Relaxed surfaces of LiHf2Os3Si3 (Amm2)

Miller indices refer to the conventional cell with roughly a = 3.3 Å, b = 11.9 Å, c = 6.8 Å. A slab's termination, or an adsorbate's site, needn't be the most stable one. Unless it was free, the lattice is the bulk crystal's, which may come from another functional.

A (131) slab (6 Hf, 3 Li, 9 Os and 9 Si atoms), relaxed in RPBE with the first 9 atoms held:
27
Lattice="7.6316 0 0 -1.6068 7.5139 0 0 0 21.0844" pbc="T T F"
Si 0.849 0.872 9.907
Os 2.302 2.823 9.928
Hf 4.126 5.002 10.349
Os -0.778 6.014 10.445
Os 6.151 0.435 10.487
Li 3.215 0.176 10.831
Hf -0.426 3.196 10.875
Si 4.577 2.362 10.974
Si 1.498 5.138 11.178
Si 2.256 2.609 7.344
Os 3.69 4.585 7.761
Hf 5.781 6.867 7.994
Os 2.36 0.34 8.221
Os -0.008 2.325 8.242
Li 4.704 1.927 8.302
Si 6.028 4.162 8.304
Hf 1.049 4.938 8.405
Si 3.004 6.885 8.414
Os 0.817 0.957 12.332
Si 5.451 6.511 12.547
Os 3.053 6.165 12.631
Os 5.419 4.069 12.691
Hf 2.744 3.216 12.842
Si 3.038 0.466 13.238
Hf 5.602 1.28 13.18
Li 0.195 5.652 13.395
Si -0.01 3.053 13.54

A (131) slab (6 Hf, 3 Li, 9 Os and 9 Si atoms), relaxed in RPBE with the first 14 atoms held:
27
Lattice="7.6316 0 0 -1.6068 7.5139 0 0 0 21.0844" pbc="T T F"
Si 2.256 2.609 6.094
Os 3.69 4.585 6.511
Hf 5.781 6.867 6.744
Os 2.36 0.34 6.971
Os -0.008 2.325 6.992
Li 4.704 1.927 7.052
Si 6.028 4.162 7.054
Hf 1.049 4.938 7.155
Si 3.004 6.885 7.164
Si 0.849 0.872 8.657
Os 2.302 2.823 8.678
Hf 4.126 5.002 9.099
Os 6.151 0.435 9.237
Os -0.778 6.014 9.195
Li 1.67 7.489 9.362
Hf -0.525 3.148 9.512
Si 4.45 2.261 9.753
Si 1.425 5.006 9.992
Os 0.82 0.987 11.054
Os 3.049 6.162 11.334
Si 5.453 6.532 11.293
Os 5.425 4.089 11.415
Hf 2.791 3.255 11.653
Si 3.074 0.506 11.812
Hf 5.633 1.307 11.921
Si 0.027 3.12 12.175
Li 0.186 5.73 12.189

A (131) slab with N added as an adsorbate (6 Hf, 3 Li, 1 N, 9 Os and 9 Si atoms), relaxed in RPBE with the first 14 atoms held:
28
Lattice="7.6316 0 0 -1.6068 7.5139 0 0 0 21.0844" pbc="T T F"
Si 2.256 2.609 6.094
Os 3.69 4.585 6.511
Hf 5.781 6.867 6.744
Os 2.36 0.34 6.971
Os -0.008 2.325 6.992
Li 4.704 1.927 7.052
Si 6.028 4.162 7.054
Hf 1.049 4.938 7.155
Si 3.004 6.885 7.164
Si 0.849 0.872 8.657
Os 2.302 2.823 8.678
Hf 4.126 5.002 9.099
Os 6.151 0.435 9.237
Os -0.778 6.014 9.195
Li 3.269 0.046 9.449
Hf -0.477 3.134 9.529
Si 4.505 2.32 9.731
Si 1.445 5.014 9.986
Os 0.841 0.989 11.04
Os 5.464 4.138 11.345
Si 5.414 6.578 11.277
Os 3.022 6.142 11.363
Hf 2.766 3.132 11.756
Si 2.959 0.322 12.046
Hf 5.521 1.296 12.061
Si -0.048 3.047 12.229
Li 0.126 5.611 12.183
N 3.709 1.698 12.931

A (131) slab with N added as an adsorbate (6 Hf, 3 Li, 1 N, 9 Os and 9 Si atoms), relaxed in RPBE with the first 13 atoms held:
28
Lattice="7.6316 0 0 -1.6068 7.5139 0 0 0 21.0844" pbc="T T F"
Si -0.01 3.053 6.295
Li 0.195 5.652 6.44
Si 3.038 0.466 6.597
Hf 5.602 1.28 6.654
Hf 2.744 3.216 6.993
Os 5.419 4.069 7.144
Os 3.053 6.165 7.204
Si 5.451 6.511 7.287
Os 0.817 0.957 7.502
Si 1.498 5.138 8.657
Si 4.577 2.362 8.861
Li 3.215 0.176 9.003
Hf -0.426 3.196 8.96
Os 6.09 0.431 9.297
Os -0.714 6.031 9.303
Hf 4.269 5.057 9.514
Os 2.321 2.874 9.748
Si 0.8 0.883 9.832
Si 2.929 6.842 11.313
Os 2.343 0.404 11.487
Li 4.693 1.889 11.523
Os -0.058 2.33 11.554
Hf 0.729 4.962 11.581
Hf 5.792 6.834 11.895
Os 3.582 4.565 11.958
Si 2.208 2.621 12.345
Si 5.891 3.979 12.375
N -0.802 5.418 12.906

A (131) slab with N added as an adsorbate (6 Hf, 3 Li, 1 N, 9 Os and 9 Si atoms), relaxed in RPBE with the first 13 atoms held:
28
Lattice="7.6316 0 0 -1.6068 7.5139 0 0 0 21.0844" pbc="T T F"
Si -0.01 3.053 6.295
Li 0.195 5.652 6.44
Si 3.038 0.466 6.597
Hf 5.602 1.28 6.654
Hf 2.744 3.216 6.993
Os 5.419 4.069 7.144
Os 3.053 6.165 7.204
Si 5.451 6.511 7.287
Os 0.817 0.957 7.502
Si 1.498 5.138 8.657
Si 4.577 2.362 8.861
Li 3.215 0.176 9.003
Hf -0.426 3.196 8.96
Os 6.13 0.447 9.335
Os -0.752 6.007 9.337
Hf 4.22 5.073 9.467
Os 2.364 2.912 9.774
Si 0.884 0.876 9.861
Si 3.037 6.99 11.234
Li 4.72 1.973 11.535
Os 0.025 2.374 11.519
Si 6.007 4.119 11.484
Os 2.42 0.449 11.584
Hf 0.971 5.079 11.625
Hf 5.834 6.856 11.946
Os 3.734 4.698 11.998
Si 2.325 2.708 12.345
N -0.01 6.459 12.77
